Relaxed structures: K2CdGeSe4

Films of K2CdGeSe4 with (001) faces were cut to different thicknesses. Each has the bulk's composition, and bare surfaces. Indices refer to the conventional cell of the ordered crystal (I-42m). The in-plane lattice was held at the bulk's, and all atoms relaxed.

K2CdGeSe4 (I-42m), relaxed in r2SCAN+D3(BJ)-ATM:
{"group": "I-42m", "cell": {"a": 7.974, "c": 6.81}, "sites": [["Cd", "2a", 0, 0, 0], ["Ge", "2b", 0, 0, 0.5], ["K", "4c", 0, 0.5, 0], ["Se", "8i", 0.1658, 0.1658, 0.7169]]}

The (001) surface of K2CdGeSe4 (I-42m), 6.8 Å film, relaxed in HSE06:
16
Lattice="8.1249 0 0 0 8.1249 0 0 0 19.3575" pbc="T T F"
Se 6.704 1.42 5.909
Se 1.42 6.704 5.909
Ge 0 0 6.982
K 4.062 0 7.114
K 0 4.062 7.114
Se 1.422 1.422 8.62
Se 6.703 6.703 8.62
Cd 4.062 4.062 9.253
Cd 0 0 10.105
Se 5.485 2.64 10.738
Se 2.64 5.485 10.738
K 4.062 0 12.243
K 0 4.062 12.243
Ge 4.062 4.062 12.376
Se 2.642 2.642 13.448
Se 5.483 5.483 13.448

The (001) surface of K2CdGeSe4 (I-42m), 6.8 Å film, relaxed in PBEsol:
16
Lattice="7.9429 0 0 0 7.9429 0 0 0 19.3575" pbc="T T F"
Se 6.531 1.412 6.111
Se 1.412 6.531 6.111
Ge 0 0 7.219
K 3.971 0 7.4
K 0 3.971 7.4
Se 1.425 1.425 8.857
Se 6.518 6.518 8.857
Cd 3.971 3.971 9.013
Cd 0 0 10.344
Se 5.396 2.547 10.5
Se 2.547 5.396 10.5
K 3.971 0 11.958
K 0 3.971 11.958
Ge 3.971 3.971 12.138
Se 2.559 2.559 13.247
Se 5.384 5.384 13.247

The (001) surface of K2CdGeSe4 (I-42m), 6.8 Å film, relaxed in r2SCAN:
16
Lattice="8.0571 0 0 0 8.0571 0 0 0 19.3575" pbc="T T F"
Se 6.644 1.413 6.1
Se 1.413 6.644 6.1
Ge 0 0 7.187
K 4.029 0 7.383
K 0 4.029 7.383
Se 1.432 1.432 8.842
Se 6.626 6.626 8.842
Cd 4.029 4.029 9.034
Cd 0 0 10.324
Se 5.46 2.597 10.515
Se 2.597 5.46 10.515
K 4.029 0 11.974
K 0 4.029 11.974
Ge 4.029 4.029 12.171
Se 2.615 2.615 13.257
Se 5.442 5.442 13.257

The (001) surface of K2CdGeSe4 (I-42m), 10.2 Å film, relaxed in HSE06:
24
Lattice="8.1249 0 0 0 8.1249 0 0 0 22.7475" pbc="T T F"
Se 6.763 1.362 6.58
Se 1.362 6.763 6.58
K 4.062 0 7.611
K 0 4.062 7.611
Ge 0 0 7.891
Cd 4.062 4.062 8.25
Se 1.34 1.34 9.435
Se 6.785 6.785 9.435
Se 5.419 2.706 9.905
Se 2.706 5.419 9.905
Cd 0 0 11.374
K 4.062 0 11.374
K 0 4.062 11.374
Ge 4.062 4.062 11.374
Se 2.706 2.706 12.842
Se 5.419 5.419 12.842
Se 6.785 1.34 13.312
Se 1.34 6.785 13.312
Cd 4.062 4.062 14.498
Ge 0 0 14.856
K 4.062 0 15.136
K 0 4.062 15.136
Se 1.362 1.362 16.168
Se 6.763 6.763 16.168

The (001) surface of K2CdGeSe4 (I-42m), 10.2 Å film, relaxed in PBEsol:
24
Lattice="7.9429 0 0 0 7.9429 0 0 0 22.7475" pbc="T T F"
Se 6.592 1.35 6.618
Se 1.35 6.592 6.618
K 3.971 0 7.729
K 0 3.971 7.729
Ge 0 0 7.954
Cd 3.971 3.971 8.252
Se 1.352 1.352 9.492
Se 6.591 6.591 9.492
Se 5.341 2.602 9.884
Se 2.602 5.341 9.884
Cd 0 0 11.374
K 3.971 0 11.374
K 0 3.971 11.374
Ge 3.971 3.971 11.374
Se 2.602 2.602 12.863
Se 5.341 5.341 12.863
Se 6.591 1.352 13.256
Se 1.352 6.591 13.256
Cd 3.971 3.971 14.496
Ge 0 0 14.793
K 3.971 0 15.019
K 0 3.971 15.019
Se 1.35 1.35 16.129
Se 6.592 6.592 16.129

The (001) surface of K2CdGeSe4 (I-42m), 10.2 Å film, relaxed in r2SCAN:
24
Lattice="8.0571 0 0 0 8.0571 0 0 0 22.7475" pbc="T T F"
Se 6.708 1.349 6.553
Se 1.349 6.708 6.553
K 4.029 0 7.67
K 0 4.029 7.67
Ge 0 0 7.89
Cd 4.029 4.029 8.215
Se 1.344 1.344 9.439
Se 6.713 6.713 9.439
Se 5.385 2.672 9.901
Se 2.672 5.385 9.901
Cd 0 0 11.374
K 4.029 0 11.374
K 0 4.029 11.374
Ge 4.029 4.029 11.374
Se 2.672 2.672 12.846
Se 5.385 5.385 12.846
Se 6.713 1.344 13.308
Se 1.344 6.713 13.308
Cd 4.029 4.029 14.532
Ge 0 0 14.858
K 4.029 0 15.077
K 0 4.029 15.077
Se 1.349 1.349 16.195
Se 6.708 6.708 16.195

The (001) surface of K2CdGeSe4 (I-42m), 13.6 Å film, relaxed in HSE06:
32
Lattice="8.1249 0 0 0 8.1249 0 0 0 26.1375" pbc="T T F"
Se 6.746 1.379 6.404
Se 1.379 6.746 6.404
K 4.062 0 7.41
K 0 4.062 7.41
Ge 0 0 7.674
Cd 4.062 4.062 8.437
Se 1.349 1.349 9.218
Se 6.776 6.776 9.218
Se 5.403 2.722 10.113
Se 2.722 5.403 10.113
Cd 0 0 11.1
K 4.062 0 11.271
K 0 4.062 11.271
Ge 4.062 4.062 11.634
Se 6.798 1.327 13.085
Se 2.736 2.736 13.052
Se 5.389 5.389 13.052
Se 1.327 6.798 13.085
Ge 0 0 14.503
K 4.062 0 14.867
K 0 4.062 14.867
Cd 4.062 4.062 15.038
Se 1.34 1.34 16.024
Se 6.785 6.785 16.024
Se 5.412 2.713 16.919
Se 2.713 5.412 16.919
Cd 0 0 17.701
Ge 4.062 4.062 18.463
K 4.062 0 18.727
K 0 4.062 18.727
Se 2.684 2.684 19.733
Se 5.441 5.441 19.733

The (001) surface of K2CdGeSe4 (I-42m), 13.6 Å film, relaxed in PBEsol:
32
Lattice="7.9429 0 0 0 7.9429 0 0 0 26.1375" pbc="T T F"
Se 6.579 1.364 6.473
Se 1.364 6.579 6.473
K 3.971 0 7.589
K 0 3.971 7.589
Ge 0 0 7.782
Cd 3.971 3.971 8.411
Se 1.356 1.356 9.318
Se 6.587 6.587 9.318
Se 5.317 2.625 10.099
Se 2.625 5.317 10.099
Cd 0 0 11.165
K 3.971 0 11.322
K 0 3.971 11.322
Ge 3.971 3.971 11.62
Se 6.604 1.339 13.085
Se 2.632 2.632 13.052
Se 5.31 5.31 13.052
Se 1.339 6.604 13.085
Ge 0 0 14.517
K 3.971 0 14.816
K 0 3.971 14.816
Cd 3.971 3.971 14.972
Se 1.346 1.346 16.039
Se 6.597 6.597 16.039
Se 5.327 2.616 16.82
Se 2.616 5.327 16.82
Cd 0 0 17.726
Ge 3.971 3.971 18.355
K 3.971 0 18.549
K 0 3.971 18.549
Se 2.607 2.607 19.665
Se 5.336 5.336 19.665

The (001) surface of K2CdGeSe4 (I-42m), 13.6 Å film, relaxed in r2SCAN:
32
Lattice="8.0571 0 0 0 8.0571 0 0 0 26.1375" pbc="T T F"
Se 6.692 1.366 6.422
Se 1.366 6.692 6.422
K 4.029 0 7.528
K 0 4.029 7.528
Ge 0 0 7.721
Cd 4.029 4.029 8.362
Se 1.353 1.353 9.267
Se 6.704 6.704 9.267
Se 5.369 2.688 10.069
Se 2.688 5.369 10.069
Cd 0 0 11.145
K 4.029 0 11.299
K 0 4.029 11.299
Ge 4.029 4.029 11.593
Se 2.697 2.697 13.017
Se 5.36 5.36 13.017
Se 6.726 1.331 13.12
Se 1.331 6.726 13.12
Ge 0 0 14.545
K 4.029 0 14.839
K 0 4.029 14.839
Cd 4.029 4.029 14.992
Se 1.341 1.341 16.069
Se 6.716 6.716 16.069
Se 5.382 2.675 16.87
Se 2.675 5.382 16.87
Cd 0 0 17.775
Ge 4.029 4.029 18.416
K 4.029 0 18.609
K 0 4.029 18.609
Se 2.663 2.663 19.715
Se 5.394 5.394 19.715

The (001) surface of K2CdGeSe4 (I-42m), 16.9 Å film, relaxed in HSE06:
40
Lattice="8.1249 0 0 0 8.1249 0 0 0 29.5274" pbc="T T F"
Se 6.76 1.365 6.456
Se 1.365 6.76 6.456
K 4.062 0 7.454
K 0 4.062 7.454
Ge 0 0 7.762
Cd 4.062 4.062 8.315
Se 1.334 1.334 9.314
Se 6.791 6.791 9.314
Se 5.411 2.714 9.978
Se 2.714 5.411 9.978
Cd 0 0 11.245
K 4.062 0 11.22
K 0 4.062 11.22
Ge 4.062 4.062 11.478
Se 2.72 2.72 12.873
Se 5.405 5.405 12.873
Se 6.82 1.305 13.255
Se 1.305 6.82 13.255
Ge 0 0 14.764
K 4.062 0 14.764
K 0 4.062 14.764
Cd 4.062 4.062 14.764
Se 1.305 1.305 16.272
Se 6.82 6.82 16.272
Se 5.405 2.72 16.654
Se 2.72 5.405 16.654
Ge 4.062 4.062 18.049
Cd 0 0 18.282
K 4.062 0 18.308
K 0 4.062 18.308
Se 2.714 2.714 19.549
Se 5.411 5.411 19.549
Se 6.791 1.334 20.214
Se 1.334 6.791 20.214
Cd 4.062 4.062 21.213
Ge 0 0 21.766
K 4.062 0 22.074
K 0 4.062 22.074
Se 1.365 1.365 23.072
Se 6.76 6.76 23.072

The (001) surface of K2CdGeSe4 (I-42m), 16.9 Å film, relaxed in PBEsol:
40
Lattice="7.9429 0 0 0 7.9429 0 0 0 29.5274" pbc="T T F"
Se 6.595 1.348 6.516
Se 1.348 6.595 6.516
K 3.971 0 7.627
K 0 3.971 7.627
Ge 0 0 7.864
Cd 3.971 3.971 8.331
Se 1.341 1.341 9.409
Se 6.602 6.602 9.409
Se 5.324 2.619 10.007
Se 2.619 5.324 10.007
Cd 0 0 11.298
K 3.971 0 11.3
K 0 3.971 11.3
Ge 3.971 3.971 11.511
Se 2.618 2.618 12.916
Se 5.325 5.325 12.916
Se 6.628 1.315 13.255
Se 1.315 6.628 13.255
Ge 0 0 14.764
K 3.971 0 14.764
K 0 3.971 14.764
Cd 3.971 3.971 14.764
Se 1.315 1.315 16.273
Se 6.628 6.628 16.273
Se 5.325 2.618 16.611
Se 2.618 5.325 16.611
Ge 3.971 3.971 18.016
Cd 0 0 18.229
K 3.971 0 18.227
K 0 3.971 18.227
Se 2.619 2.619 19.521
Se 5.324 5.324 19.521
Se 6.602 1.341 20.119
Se 1.341 6.602 20.119
Cd 3.971 3.971 21.196
Ge 0 0 21.663
K 3.971 0 21.901
K 0 3.971 21.901
Se 1.348 1.348 23.011
Se 6.595 6.595 23.011

The (001) surface of K2CdGeSe4 (I-42m), 16.9 Å film, relaxed in r2SCAN:
40
Lattice="8.0571 0 0 0 8.0571 0 0 0 29.5274" pbc="T T F"
Se 6.704 1.353 6.446
Se 1.353 6.704 6.446
K 4.029 0 7.546
K 0 4.029 7.546
Ge 0 0 7.776
Cd 4.029 4.029 8.274
Se 1.34 1.34 9.33
Se 6.717 6.717 9.33
Se 5.375 2.682 9.972
Se 2.682 5.375 9.972
Cd 0 0 11.253
K 4.029 0 11.258
K 0 4.029 11.258
Ge 4.029 4.029 11.476
Se 2.682 2.682 12.878
Se 5.375 5.375 12.878
Se 6.747 1.31 13.255
Se 1.31 6.747 13.255
Ge 0 0 14.764
K 4.029 0 14.764
K 0 4.029 14.764
Cd 4.029 4.029 14.764
Se 1.31 1.31 16.272
Se 6.747 6.747 16.272
Se 5.375 2.682 16.649
Se 2.682 5.375 16.649
Ge 4.029 4.029 18.052
Cd 0 0 18.274
K 4.029 0 18.27
K 0 4.029 18.27
Se 2.682 2.682 19.555
Se 5.375 5.375 19.555
Se 6.717 1.34 20.197
Se 1.34 6.717 20.197
Cd 4.029 4.029 21.253
Ge 0 0 21.752
K 4.029 0 21.981
K 0 4.029 21.981
Se 1.353 1.353 23.082
Se 6.704 6.704 23.082

The (001) surface of K2CdGeSe4 (I-42m), 16.9 Å film, relaxed in r2SCAN+D3(BJ)-ATM:
40
Lattice="7.9747 0 0 0 7.9747 0 0 0 29.5274" pbc="T T F"
Se 6.623 1.352 6.473
Se 1.352 6.623 6.473
K 3.987 0 7.624
K 0 3.987 7.624
Ge 0 0 7.805
Cd 3.987 3.987 8.279
Se 1.34 1.34 9.359
Se 6.635 6.635 9.359
Se 5.331 2.644 9.985
Se 2.644 5.331 9.985
Cd 0 0 11.271
K 3.987 0 11.292
K 0 3.987 11.292
Ge 3.987 3.987 11.486
Se 2.641 2.641 12.889
Se 5.333 5.333 12.889
Se 6.665 1.31 13.26
Se 1.31 6.665 13.26
Ge 0 0 14.764
K 3.987 0 14.764
K 0 3.987 14.764
Cd 3.987 3.987 14.764
Se 1.31 1.31 16.268
Se 6.665 6.665 16.268
Se 5.333 2.641 16.639
Se 2.641 5.333 16.639
Ge 3.987 3.987 18.042
K 3.987 0 18.235
K 0 3.987 18.235
Cd 0 0 18.257
Se 2.644 2.644 19.542
Se 5.331 5.331 19.542
Se 6.635 1.34 20.168
Se 1.34 6.635 20.168
Cd 3.987 3.987 21.249
Ge 0 0 21.722
K 3.987 0 21.903
K 0 3.987 21.903
Se 1.352 1.352 23.054
Se 6.623 6.623 23.054
